Relaxed structures from a DFT study of the C11b MoSi2(110) / 7.1 H atoms per nm² / C11b MoSi2(110) junction

They can include metastable forms and reference structures, such as a clean host or a free molecule. Learned potentials proposed many of the starting structures, and made any amorphous part.

The stack (5 H, 39 Mo and 78 Si atoms), relaxed in r2SCAN under constraints:
122
Lattice="9.0348 0 0 4.4961 7.8366 0 0 0 34" pbc="T T F"
Si 1.114 0.645 6.5
Si 5.632 0.645 6.5
Mo 3.383 1.959 6.5
Mo 7.9 1.959 6.5
Si 5.651 3.273 6.5
Si 10.169 3.273 6.5
Si 3.362 4.564 6.5
Si 7.88 4.564 6.5
Mo 5.631 5.877 6.5
Mo 10.148 5.877 6.5
Si 7.899 7.191 6.5
Si 12.417 7.191 6.5
Mo 0 0 8.764
Mo 4.517 0 8.764
Si 2.268 1.314 8.764
Si 6.786 1.314 8.764
Si 4.497 2.604 8.764
Si 9.014 2.604 8.764
Mo 2.248 3.918 8.764
Mo 6.765 3.918 8.764
Si 4.517 5.232 8.764
Si 9.034 5.232 8.764
Si 6.745 6.523 8.764
Si 11.262 6.523 8.764
Si 1.115 0.648 11.023
Si 5.632 0.646 11.026
Mo 3.382 1.958 11.025
Mo 7.899 1.961 11.025
Si 5.649 3.273 11.026
Si 10.168 3.271 11.027
Si 3.362 4.561 11.027
Si 7.879 4.564 11.025
Mo 5.63 5.878 11.021
Mo 10.149 5.876 11.025
Si 7.9 7.192 11.026
Si 12.419 7.193 11.029
Mo 0 -0.001 13.288
Si 2.267 1.305 13.304
Si 6.776 1.326 13.301
Si 4.5 2.594 13.292
Si 9.015 2.606 13.29
Mo 2.243 3.908 13.299
Mo 6.758 3.93 13.29
Si 4.511 5.234 13.285
Si 9.037 5.223 13.288
Si 6.745 6.526 13.278
Si 11.266 6.522 13.271
Mo 9.017 7.83 13.291
Mo 7.892 1.918 15.52
Mo 3.405 1.957 15.522
Si 5.65 3.23 15.537
Si 3.369 4.589 15.518
Si 7.889 4.608 15.533
Mo 5.61 5.894 15.53
Mo 10.168 5.89 15.518
Si 7.888 7.161 15.51
Si 12.392 7.189 15.493
Si 1.105 0.649 15.621
Si 5.666 0.612 15.588
Si 10.157 3.176 15.564
H 8.008 0.686 16.784
H 4.616 5.742 17.098
H 0.779 0.55 17.301
Mo 2.391 0.064 17.742
Si 2.285 2.639 17.741
Si 6.833 2.685 17.729
Mo 4.521 3.943 17.697
Mo 9.044 3.973 17.706
Si 11.332 5.234 17.733
Si 6.772 5.308 17.726
Si 9.104 6.637 17.675
Si 4.578 1.275 17.765
H 9.121 2.268 18.38
H 12.451 7.231 18.673
Si 5.632 7.292 19.835
Mo 5.679 2.058 19.941
Si 3.396 3.358 19.935
Si 10.152 4.649 19.946
Si 5.623 4.695 19.908
Mo 7.924 5.964 19.942
Mo 12.387 5.986 19.931
Si 10.158 7.304 19.883
Si 3.381 0.741 19.972
Si 7.894 0.746 19.991
Mo 10.151 2.048 19.96
Si 7.903 3.398 19.96
Mo 2.264 0.092 22.201
Mo 6.786 0.098 22.202
Si 4.533 1.406 22.207
Si 9.057 1.402 22.207
Si 2.238 2.703 22.189
Si 6.772 2.701 22.212
Mo 4.519 4.016 22.184
Mo 9.03 4.015 22.218
Si 6.782 5.333 22.181
Si 11.296 5.338 22.188
Si 4.507 6.627 22.192
Si 9.017 6.621 22.182
Si 3.379 0.742 24.459
Si 7.897 0.742 24.459
Mo 5.648 2.056 24.459
Mo 10.165 2.056 24.459
Si 3.399 3.369 24.459
Si 7.916 3.369 24.459
Si 5.628 4.66 24.459
Si 10.145 4.66 24.459
Mo 7.896 5.974 24.459
Mo 12.413 5.974 24.459
Si 5.647 7.288 24.459
Si 10.164 7.288 24.459
Mo 2.265 0.096 26.723
Mo 6.783 0.096 26.723
Si 4.534 1.41 26.723
Si 9.051 1.41 26.723
Si 2.245 2.701 26.723
Si 6.762 2.701 26.723
Mo 4.513 4.015 26.723
Mo 9.031 4.015 26.723
Si 6.782 5.328 26.723
Si 11.299 5.328 26.723
Si 4.493 6.619 26.723
Si 9.01 6.619 26.723

The stack (5 H, 39 Mo and 78 Si atoms), relaxed in r2SCAN under constraints:
122
Lattice="9.0348 0 0 4.4961 7.8366 0 0 0 34" pbc="T T F"
Si 1.114 0.645 6.5
Si 5.632 0.645 6.5
Mo 3.383 1.959 6.5
Mo 7.9 1.959 6.5
Si 5.651 3.273 6.5
Si 10.169 3.273 6.5
Si 3.362 4.564 6.5
Si 7.88 4.564 6.5
Mo 5.631 5.877 6.5
Mo 10.148 5.877 6.5
Si 7.899 7.191 6.5
Si 12.417 7.191 6.5
Mo 0 0 8.764
Mo 4.517 0 8.764
Si 2.268 1.314 8.764
Si 6.786 1.314 8.764
Si 4.497 2.604 8.764
Si 9.014 2.604 8.764
Mo 2.248 3.918 8.764
Mo 6.765 3.918 8.764
Si 4.517 5.232 8.764
Si 9.034 5.232 8.764
Si 6.745 6.523 8.764
Si 11.262 6.523 8.764
Si 1.117 0.648 11.034
Si 5.638 0.649 11.031
Mo 3.381 1.962 11.009
Mo 7.899 1.958 11.014
Si 5.648 3.27 11.037
Si 10.164 3.27 11.038
Si 3.366 4.566 11.037
Si 7.883 4.563 11.035
Mo 5.631 5.878 11.012
Mo 10.151 5.874 11.006
Si 7.897 7.19 11.036
Si 12.414 7.19 11.04
Mo 9.021 7.823 13.249
Si 2.263 1.311 13.295
Si 6.77 1.304 13.33
Si 4.506 2.602 13.297
Si 9.013 2.601 13.307
Mo 6.765 3.917 13.275
Mo 11.275 3.93 13.277
Si 4.515 5.229 13.301
Si 9.029 5.23 13.29
Si 6.753 6.527 13.299
Si 11.262 6.529 13.296
Mo 4.498 7.833 13.278
Mo 3.372 1.973 15.432
Mo 7.89 1.952 15.547
Mo 5.648 5.883 15.545
Mo 10.144 5.871 15.531
Si 7.916 7.248 15.524
Si 12.395 7.189 15.541
Si 1.16 0.655 15.598
Si 5.623 3.24 15.587
Si 10.168 3.239 15.573
Si 3.385 4.546 15.572
Si 7.89 4.585 15.551
Si 5.556 0.649 15.692
H 3.116 2.353 17.345
H 1.501 0.82 17.842
Si 6.795 1.316 17.788
Si 9.05 2.579 17.793
H 5.316 2.994 17.795
Mo 6.794 3.94 17.808
Mo 11.26 3.958 17.787
Si 4.459 5.178 17.792
Si 9.102 5.174 17.797
Si 6.602 6.467 17.799
Si 11.173 6.555 17.799
H 7.884 7.301 17.755
Mo 13.498 7.82 17.808
H 4.319 1.109 18.86
Si 5.618 0.611 19.944
Si 1.163 0.645 19.999
Si 10.211 3.206 20.003
Si 5.642 3.262 20.046
Si 3.389 4.505 20.005
Si 7.908 4.551 20.049
Mo 7.892 1.935 20.058
Mo 5.654 5.869 20.064
Mo 10.147 5.867 20.076
Si 7.889 7.171 20.148
Si 12.422 7.159 20.062
Mo 3.41 1.935 20.191
Si 2.272 1.298 22.314
Si 6.788 1.299 22.296
Si 4.51 2.588 22.31
Si 9.027 2.59 22.293
Mo 6.773 3.904 22.335
Mo 11.278 3.923 22.333
Si 4.515 5.212 22.305
Si 9.036 5.211 22.312
Si 6.751 6.508 22.326
Si 11.275 6.518 22.306
Mo 4.508 7.822 22.33
Mo 9.034 7.808 22.35
Si 1.123 0.63 24.581
Si 5.641 0.63 24.581
Mo 3.392 1.944 24.581
Mo 7.909 1.944 24.581
Si 5.66 3.258 24.581
Si 10.178 3.258 24.581
Si 3.371 4.549 24.581
Si 7.889 4.549 24.581
Mo 5.64 5.863 24.581
Mo 10.157 5.863 24.581
Si 7.908 7.176 24.581
Si 12.426 7.176 24.581
Si 2.278 1.299 26.845
Si 6.795 1.299 26.845
Si 4.506 2.59 26.845
Si 9.023 2.59 26.845
Mo 2.257 3.903 26.845
Mo 6.775 3.903 26.845
Si 4.526 5.217 26.845
Si 9.043 5.217 26.845
Si 6.754 6.508 26.845
Si 11.272 6.508 26.845
Mo 4.505 7.822 26.845
Mo 9.023 7.822 26.845

The stack (5 H, 39 Mo and 78 Si atoms), relaxed in r2SCAN under constraints:
122
Lattice="9.0348 0 0 4.4961 7.8366 0 0 0 34" pbc="T T F"
Si 1.114 0.645 6.5
Si 5.632 0.645 6.5
Mo 3.383 1.959 6.5
Mo 7.9 1.959 6.5
Si 5.651 3.273 6.5
Si 10.169 3.273 6.5
Si 3.362 4.564 6.5
Si 7.88 4.564 6.5
Mo 5.631 5.877 6.5
Mo 10.148 5.877 6.5
Si 7.899 7.191 6.5
Si 12.417 7.191 6.5
Mo 0 0 8.764
Mo 4.517 0 8.764
Si 2.268 1.314 8.764
Si 6.786 1.314 8.764
Si 4.497 2.604 8.764
Si 9.014 2.604 8.764
Mo 2.248 3.918 8.764
Mo 6.765 3.918 8.764
Si 4.517 5.232 8.764
Si 9.034 5.232 8.764
Si 6.745 6.523 8.764
Si 11.262 6.523 8.764
Si 1.113 0.648 11.024
Si 5.634 0.648 11.02
Mo 3.383 1.962 11.023
Mo 7.899 1.959 11.02
Si 5.649 3.274 11.032
Si 10.166 3.273 11.037
Si 3.364 4.564 11.038
Si 7.883 4.562 11.03
Mo 5.63 5.876 11.017
Mo 10.15 5.876 11.021
Si 7.902 7.191 11.023
Si 12.417 7.19 11.033
Si 6.73 6.516 13.248
Mo 9.028 0.008 13.278
Si 2.252 1.311 13.279
Si 6.789 1.316 13.294
Si 4.507 2.601 13.303
Si 9.014 2.607 13.312
Mo 6.773 3.913 13.279
Mo 11.272 3.926 13.308
Si 4.518 5.234 13.32
Si 9.025 5.224 13.301
Si 11.263 6.528 13.287
Mo 9.013 7.825 13.284
Si 7.82 7.202 15.42
Si 5.671 0.671 15.544
Mo 3.421 1.945 15.499
Mo 7.905 1.951 15.545
Mo 5.61 5.883 15.484
Si 1.129 0.636 15.644
Si 10.192 3.217 15.601
Si 5.649 3.285 15.569
Si 3.376 4.558 15.573
Si 7.845 4.575 15.599
Mo 10.092 5.917 15.594
Si 12.419 7.191 15.557
H 3.479 0.668 16.721
H 9.057 6.669 16.842
H 1.458 0.842 17.479
Mo 8.98 0.007 17.814
Si 6.762 1.326 17.813
Si 4.425 2.578 17.813
Si 9.044 2.553 17.816
Mo 6.771 3.841 17.822
Mo 11.293 3.971 17.802
Si 4.604 5.228 17.785
Si 11.303 6.466 17.846
Si 9.048 5.114 17.878
H 5.931 6.968 18.562
H 3.344 0.632 18.89
Si 5.646 0.62 20.028
Si 10.191 3.232 20.016
Si 3.388 4.554 20.038
Si 7.855 4.587 20.036
Si 1.099 0.676 20.079
Mo 3.408 1.936 20.105
Mo 7.892 1.947 20.082
Si 5.65 3.269 20.061
Mo 5.654 5.894 20.087
Mo 10.136 5.875 20.075
Si 7.92 7.161 20.126
Si 12.417 7.18 20.07
Mo 9.035 0.003 22.345
Si 2.264 1.306 22.348
Si 6.78 1.31 22.317
Si 4.507 2.594 22.314
Si 9.013 2.608 22.314
Mo 6.767 3.916 22.342
Mo 11.282 3.918 22.315
Si 4.521 5.234 22.311
Si 9.027 5.223 22.322
Si 6.744 6.521 22.343
Si 11.268 6.524 22.334
Mo 9.015 7.827 22.343
Si 1.115 0.644 24.593
Si 5.633 0.644 24.593
Mo 3.384 1.958 24.593
Mo 7.901 1.958 24.593
Si 5.652 3.272 24.593
Si 10.17 3.272 24.593
Si 3.363 4.562 24.593
Si 7.881 4.562 24.593
Mo 5.632 5.876 24.593
Mo 10.149 5.876 24.593
Si 7.9 7.19 24.593
Si 12.418 7.19 24.593
Si 2.27 1.313 26.857
Si 6.787 1.313 26.857
Si 4.498 2.603 26.857
Si 9.015 2.603 26.857
Mo 2.249 3.917 26.857
Mo 6.767 3.917 26.857
Si 4.518 5.231 26.857
Si 9.035 5.231 26.857
Si 6.746 6.522 26.857
Si 11.264 6.522 26.857
Mo 4.497 7.835 26.857
Mo 9.015 7.835 26.857

The stack (5 H, 39 Mo and 78 Si atoms), relaxed in r2SCAN under constraints:
122
Lattice="9.0348 0 0 4.4961 7.8366 0 0 0 34" pbc="T T F"
Si 1.114 0.645 6.5
Si 5.632 0.645 6.5
Mo 3.383 1.959 6.5
Mo 7.9 1.959 6.5
Si 5.651 3.273 6.5
Si 10.169 3.273 6.5
Si 3.362 4.564 6.5
Si 7.88 4.564 6.5
Mo 5.631 5.877 6.5
Mo 10.148 5.877 6.5
Si 7.899 7.191 6.5
Si 12.417 7.191 6.5
Mo 0 0 8.764
Mo 4.517 0 8.764
Si 2.268 1.314 8.764
Si 6.786 1.314 8.764
Si 4.497 2.604 8.764
Si 9.014 2.604 8.764
Mo 2.248 3.918 8.764
Mo 6.765 3.918 8.764
Si 4.517 5.232 8.764
Si 9.034 5.232 8.764
Si 6.745 6.523 8.764
Si 11.262 6.523 8.764
Si 1.114 0.648 11.027
Si 5.634 0.647 11.024
Mo 3.382 1.962 11.02
Mo 7.9 1.958 11.017
Si 5.648 3.272 11.029
Si 10.166 3.271 11.038
Si 3.364 4.564 11.039
Si 7.882 4.563 11.028
Mo 5.63 5.877 11.017
Mo 10.15 5.876 11.017
Si 7.899 7.191 11.026
Si 12.417 7.19 11.036
Mo 9.03 0.009 13.279
Si 2.253 1.308 13.289
Si 6.784 1.313 13.297
Si 4.504 2.6 13.301
Si 9.015 2.602 13.31
Mo 6.772 3.912 13.27
Mo 11.274 3.922 13.305
Si 4.521 5.238 13.322
Si 9.026 5.228 13.285
Si 6.735 6.527 13.274
Si 11.264 6.527 13.289
Mo 9.01 7.829 13.279
Mo 3.425 1.957 15.513
Mo 7.89 1.955 15.548
Si 5.654 3.292 15.547
Si 7.874 4.568 15.541
Mo 5.617 5.879 15.498
Si 7.89 7.173 15.485
Si 12.415 7.186 15.541
Si 5.646 0.633 15.559
Si 10.189 3.216 15.597
Si 3.37 4.572 15.575
Mo 10.116 5.886 15.557
Si 1.143 0.622 15.671
H 3.474 0.683 16.75
H 1.454 0.725 17.515
H 7.155 5.677 17.72
Mo 8.9 0.027 17.804
Si 6.761 1.309 17.8
Si 4.476 2.599 17.773
Si 9 2.618 17.795
Mo 11.289 3.939 17.812
Mo 6.789 3.977 17.805
Si 9.054 5.244 17.801
Si 4.555 5.31 17.812
Si 11.204 6.529 17.808
H 2.295 2.25 18.576
H 3.521 0.598 18.893
Si 1.102 0.601 19.992
Si 5.637 3.291 20.049
Si 3.366 4.575 20.034
Si 5.639 0.641 20.055
Mo 3.39 1.94 20.062
Mo 7.882 1.973 20.059
Si 10.127 3.29 20.064
Si 7.845 4.593 20.054
Mo 5.604 5.874 20.128
Mo 10.103 5.896 20.061
Si 7.867 7.164 20.124
Si 12.399 7.184 20.054
Mo 4.494 0.008 22.324
Mo 9.012 0.019 22.331
Si 2.236 1.316 22.318
Si 6.765 1.325 22.308
Si 4.48 2.614 22.315
Si 8.994 2.609 22.318
Mo 6.751 3.92 22.34
Mo 11.256 3.93 22.308
Si 4.501 5.243 22.295
Si 9.004 5.239 22.323
Si 6.718 6.535 22.341
Si 11.248 6.538 22.324
Si 1.095 0.656 24.584
Si 5.612 0.656 24.584
Mo 3.363 1.97 24.584
Mo 7.881 1.97 24.584
Si 5.632 3.284 24.584
Si 10.149 3.284 24.584
Si 3.343 4.575 24.584
Si 7.86 4.575 24.584
Mo 5.612 5.888 24.584
Mo 10.129 5.888 24.584
Si 7.88 7.202 24.584
Si 12.397 7.202 24.584
Mo 4.498 0.011 26.848
Mo 9.016 0.011 26.848
Si 2.249 1.325 26.848
Si 6.767 1.325 26.848
Si 4.478 2.615 26.848
Si 8.995 2.615 26.848
Mo 6.746 3.929 26.848
Mo 11.264 3.929 26.848
Si 4.497 5.243 26.848
Si 9.015 5.243 26.848
Si 6.726 6.534 26.848
Si 11.243 6.534 26.848

The stack (5 H, 39 Mo and 78 Si atoms), relaxed in r2SCAN under constraints:
122
Lattice="9.0348 0 0 4.4961 7.8366 0 0 0 34" pbc="T T F"
Si 1.114 0.645 6.5
Si 5.632 0.645 6.5
Mo 3.383 1.959 6.5
Mo 7.9 1.959 6.5
Si 5.651 3.273 6.5
Si 10.169 3.273 6.5
Si 3.362 4.564 6.5
Si 7.88 4.564 6.5
Mo 5.631 5.877 6.5
Mo 10.148 5.877 6.5
Si 7.899 7.191 6.5
Si 12.417 7.191 6.5
Mo 0 0 8.764
Mo 4.517 0 8.764
Si 2.268 1.314 8.764
Si 6.786 1.314 8.764
Si 4.497 2.604 8.764
Si 9.014 2.604 8.764
Mo 2.248 3.918 8.764
Mo 6.765 3.918 8.764
Si 4.517 5.232 8.764
Si 9.034 5.232 8.764
Si 6.745 6.523 8.764
Si 11.262 6.523 8.764
Si 1.115 0.648 11.03
Si 5.633 0.647 11.021
Mo 3.382 1.963 11.019
Mo 7.901 1.958 11.016
Si 5.648 3.275 11.033
Si 10.167 3.272 11.039
Si 3.364 4.564 11.041
Si 7.882 4.563 11.033
Mo 5.629 5.878 11.018
Mo 10.15 5.875 11.019
Si 7.897 7.189 11.018
Si 12.417 7.189 11.032
Mo 9.031 0.011 13.282
Si 2.253 1.307 13.292
Si 6.791 1.318 13.277
Si 4.503 2.6 13.302
Si 9.014 2.607 13.311
Mo 6.771 3.911 13.275
Mo 11.275 3.922 13.31
Si 4.525 5.236 13.324
Si 9.022 5.226 13.301
Si 6.739 6.524 13.274
Si 11.268 6.525 13.287
Mo 9.008 7.828 13.266
Si 5.653 0.629 15.455
Mo 3.422 1.942 15.517
Mo 7.887 1.957 15.549
Mo 5.625 5.867 15.494
Si 7.896 7.175 15.499
Si 1.132 0.608 15.64
Si 10.192 3.219 15.6
Si 5.654 3.268 15.57
Si 3.378 4.561 15.573
Si 7.862 4.605 15.601
Mo 10.125 5.894 15.551
Si 12.411 7.186 15.568
H 3.456 0.678 16.753
Mo 8.918 0.024 17.824
Si 6.907 1.407 17.819
Si 9.084 2.609 17.804
Si 4.38 2.681 17.813
Mo 6.78 3.914 17.824
Mo 11.29 3.966 17.814
Si 9.068 5.233 17.806
Si 4.572 5.297 17.777
Si 11.269 6.437 17.81
H 5.518 0.74 17.854
H 1.438 0.831 18.034
H 6.719 5.656 18.562
H 3.496 0.682 18.888
Si 1.155 0.619 19.964
Si 10.21 3.209 20.025
Si 3.39 4.557 20.044
Mo 3.436 1.944 20.122
Mo 7.905 1.94 20.095
Si 5.659 3.256 20.052
Si 7.913 4.529 20.091
Mo 5.659 5.88 20.091
Mo 10.127 5.883 20.076
Si 7.916 7.179 20.141
Si 12.419 7.179 20.072
Si 5.666 0.622 20.173
Si 2.267 1.297 22.342
Si 4.516 2.592 22.33
Si 9.033 2.592 22.325
Mo 2.256 3.913 22.32
Si 4.537 5.22 22.321
Si 9.04 5.219 22.347
Si 6.748 6.514 22.348
Si 11.281 6.512 22.341
Mo 4.509 7.826 22.346
Si 6.805 1.305 22.355
Mo 6.782 3.903 22.354
Mo 9.022 7.818 22.363
Si 1.128 0.632 24.604
Si 5.645 0.632 24.604
Mo 3.397 1.945 24.604
Mo 7.914 1.945 24.604
Si 5.665 3.259 24.604
Si 10.182 3.259 24.604
Si 3.376 4.55 24.604
Si 7.894 4.55 24.604
Mo 5.645 5.864 24.604
Mo 10.162 5.864 24.604
Si 7.913 7.178 24.604
Si 12.43 7.178 24.604
Si 2.282 1.3 26.868
Si 6.8 1.3 26.868
Si 4.511 2.591 26.868
Si 9.028 2.591 26.868
Mo 2.262 3.905 26.868
Mo 6.779 3.905 26.868
Si 4.53 5.218 26.868
Si 9.048 5.218 26.868
Si 6.759 6.509 26.868
Si 11.276 6.509 26.868
Mo 4.51 7.823 26.868
Mo 9.027 7.823 26.868

The stack (5 H, 40 Mo and 80 Si atoms), relaxed in r2SCAN under constraints:
125
Lattice="9.0348 0 0 4.4961 7.8366 0 0 0 34" pbc="T T F"
Si 1.114 0.645 6.5
Si 5.632 0.645 6.5
Mo 3.383 1.959 6.5
Mo 7.9 1.959 6.5
Si 5.651 3.273 6.5
Si 10.169 3.273 6.5
Si 3.362 4.564 6.5
Si 7.88 4.564 6.5
Mo 5.631 5.877 6.5
Mo 10.148 5.877 6.5
Si 7.899 7.191 6.5
Si 12.417 7.191 6.5
Mo 0 0 8.764
Mo 4.517 0 8.764
Si 2.268 1.314 8.764
Si 6.786 1.314 8.764
Si 4.497 2.604 8.764
Si 9.014 2.604 8.764
Mo 2.248 3.918 8.764
Mo 6.765 3.918 8.764
Si 4.517 5.232 8.764
Si 9.034 5.232 8.764
Si 6.745 6.523 8.764
Si 11.262 6.523 8.764
Si 1.1 0.643 10.992
Si 5.635 0.647 11.016
Si 5.65 3.273 11.015
Si 10.17 3.268 11.009
Si 3.366 4.564 11.016
Si 7.865 4.56 10.991
Mo 5.63 5.877 11.049
Si 7.901 7.188 11.01
Si 12.418 7.194 11.017
Mo 3.384 1.96 11.056
Mo 7.898 1.959 11.05
Mo 10.15 5.879 11.054
Si 2.278 1.209 13.192
Si 9.044 5.128 13.187
Mo 0.009 0.004 13.323
Mo 4.52 0.006 13.327
Si 6.787 1.314 13.303
Si 4.525 2.611 13.293
Si 8.996 2.582 13.289
Mo 6.77 3.921 13.318
Mo 11.285 3.925 13.324
Si 4.519 5.232 13.298
Si 6.726 6.505 13.283
Si 11.293 6.534 13.278
H 2.067 2.471 14.432
H 8.82 6.394 14.433
Si 7.833 4.545 15.549
Si 1.088 0.648 15.608
Si 5.651 0.678 15.601
Mo 3.389 1.971 15.621
Mo 7.905 1.97 15.611
Si 5.646 3.274 15.596
Si 3.371 4.597 15.574
Mo 5.635 5.892 15.606
Mo 10.158 5.887 15.602
Si 12.416 7.204 15.582
Si 10.097 3.329 15.687
Si 7.815 7.274 15.677
Si 8.957 5.211 17.678
Si 4.534 5.142 17.795
Mo 4.517 0.008 17.882
Mo 9.031 0.015 17.888
Si 2.26 1.334 17.903
Si 6.779 1.333 17.899
Si 4.509 2.603 17.905
Si 9.007 2.574 17.909
Mo 6.779 3.94 17.89
Mo 11.286 3.943 17.879
Si 6.719 6.547 17.898
Si 11.274 6.569 17.858
H 9.956 4.486 19.04
H 4.279 6.434 19.059
H 8.817 6.436 19.063
Si 1.103 0.67 20.197
Si 5.625 0.702 20.207
Mo 3.378 1.976 20.168
Mo 7.903 1.979 20.179
Si 5.647 3.289 20.194
Si 3.382 4.563 20.232
Si 7.856 4.567 20.235
Mo 5.635 5.898 20.185
Mo 10.165 5.908 20.202
Si 10.172 3.2 20.3
Si 7.814 7.265 20.306
Si 12.331 7.272 20.311
Mo 4.514 0.019 22.451
Mo 9.032 0.018 22.457
Si 2.265 1.332 22.499
Si 6.778 1.336 22.495
Si 4.493 2.624 22.488
Si 8.996 2.623 22.512
Mo 6.757 3.936 22.452
Mo 11.278 3.936 22.452
Si 4.511 5.25 22.494
Si 9.026 5.25 22.494
Si 6.734 6.531 22.516
Si 11.254 6.534 22.52
Si 1.109 0.664 24.745
Si 5.626 0.664 24.745
Mo 3.377 1.978 24.745
Mo 7.895 1.978 24.745
Si 5.646 3.292 24.745
Si 10.163 3.292 24.745
Si 3.357 4.583 24.745
Si 7.874 4.583 24.745
Mo 5.625 5.896 24.745
Mo 10.143 5.896 24.745
Si 7.894 7.21 24.745
Si 12.411 7.21 24.745
Mo 4.512 0.019 27.009
Mo 9.029 0.019 27.009
Si 2.263 1.333 27.009
Si 6.78 1.333 27.009
Si 4.492 2.623 27.009
Si 9.009 2.623 27.009
Mo 6.76 3.937 27.009
Mo 11.277 3.937 27.009
Si 4.511 5.251 27.009
Si 9.029 5.251 27.009
Si 6.74 6.542 27.009
Si 11.257 6.542 27.009

One of the parted halves (3 H, 23 Mo and 46 Si atoms), relaxed in r2SCAN with the first 24 atoms held:
72
Lattice="9.0348 0 0 4.4961 7.8366 0 0 0 34" pbc="T T F"
Si 1.114 0.645 6.5
Si 5.632 0.645 6.5
Mo 3.383 1.959 6.5
Mo 7.9 1.959 6.5
Si 5.651 3.273 6.5
Si 10.169 3.273 6.5
Si 3.362 4.564 6.5
Si 7.88 4.564 6.5
Mo 5.631 5.877 6.5
Mo 10.148 5.877 6.5
Si 7.899 7.191 6.5
Si 12.417 7.191 6.5
Mo 0 0 8.764
Mo 4.517 0 8.764
Si 2.268 1.314 8.764
Si 6.786 1.314 8.764
Si 4.497 2.604 8.764
Si 9.014 2.604 8.764
Mo 2.248 3.918 8.764
Mo 6.765 3.918 8.764
Si 4.517 5.232 8.764
Si 9.034 5.232 8.764
Si 6.745 6.523 8.764
Si 11.262 6.523 8.764
Si 1.116 0.647 11.033
Si 5.635 0.647 11.027
Mo 3.38 1.963 11.013
Mo 7.898 1.959 11.016
Si 5.647 3.273 11.036
Si 10.163 3.27 11.038
Si 3.366 4.566 11.04
Si 7.884 4.566 11.029
Mo 5.63 5.877 11.011
Mo 10.151 5.874 11.01
Si 7.895 7.19 11.037
Si 12.416 7.19 11.039
Mo 0.003 0 13.274
Si 2.253 1.303 13.298
Si 6.776 1.303 13.306
Si 4.501 2.599 13.298
Si 9.019 2.606 13.311
Mo 6.77 3.922 13.263
Mo 11.28 3.925 13.287
Si 4.521 5.24 13.312
Si 9.023 5.223 13.295
Si 6.747 6.527 13.3
Si 11.264 6.527 13.291
Mo 9.014 7.823 13.255
Mo 7.881 1.949 15.508
Mo 3.425 1.954 15.471
Si 5.691 3.284 15.513
Mo 5.621 5.87 15.523
Mo 10.129 5.878 15.531
Si 7.887 7.208 15.518
Si 5.592 0.629 15.623
Si 10.197 3.208 15.59
Si 3.381 4.57 15.552
Si 7.884 4.614 15.622
Si 12.395 7.202 15.557
Si 1.146 0.621 15.678
Si 4.514 2.634 17.634
Mo 2.35 3.864 17.702
Si 11.302 6.339 17.71
Si 6.897 1.415 17.796
Si 9.128 2.499 17.771
Mo 6.819 3.892 17.757
Si 9.122 5.085 17.827
Si 4.68 5.259 17.842
Mo 13.398 7.76 17.772
H 3.427 2.76 18.909
H 5.931 4.85 19.015
H 4.679 6.557 19.085

One of the parted halves (2 H, 16 Mo and 32 Si atoms), relaxed in r2SCAN with the first 24 atoms held:
50
Lattice="9.0348 0 0 4.4961 7.8366 0 0 0 34" pbc="T T F"
Si 1.088 0.685 24.588
Si 5.606 0.685 24.588
Mo 3.357 1.998 24.588
Mo 7.874 1.998 24.588
Si 5.625 3.312 24.588
Si 10.143 3.312 24.588
Si 3.336 4.603 24.588
Si 7.854 4.603 24.588
Mo 5.605 5.917 24.588
Mo 10.122 5.917 24.588
Si 7.873 7.23 24.588
Si 12.391 7.23 24.588
Mo 4.491 0.039 26.852
Mo 9.009 0.039 26.852
Si 2.242 1.353 26.852
Si 6.76 1.353 26.852
Si 4.471 2.644 26.852
Si 8.988 2.644 26.852
Mo 6.739 3.958 26.852
Mo 11.257 3.958 26.852
Si 4.49 5.271 26.852
Si 9.008 5.271 26.852
Si 6.719 6.562 26.852
Si 11.236 6.562 26.852
H 7.868 2.013 18.347
H 10.112 5.918 18.347
Si 1.066 0.669 20.058
Si 5.587 0.679 20.061
Mo 7.875 2.001 20.094
Si 5.646 3.331 20.06
Si 10.16 3.322 20.061
Si 3.315 4.587 20.058
Si 7.835 4.597 20.061
Mo 10.122 5.918 20.095
Si 7.894 7.249 20.06
Si 12.408 7.241 20.061
Mo 3.357 2 20.153
Mo 5.605 5.918 20.153
Mo 4.491 0.031 22.345
Mo 9.01 0.049 22.345
Si 2.244 1.355 22.303
Si 6.753 1.35 22.301
Si 4.47 2.644 22.304
Si 8.995 2.649 22.301
Mo 6.739 3.95 22.345
Mo 11.258 3.967 22.345
Si 4.492 5.274 22.303
Si 9.002 5.269 22.301
Si 6.718 6.563 22.304
Si 11.244 6.567 22.301
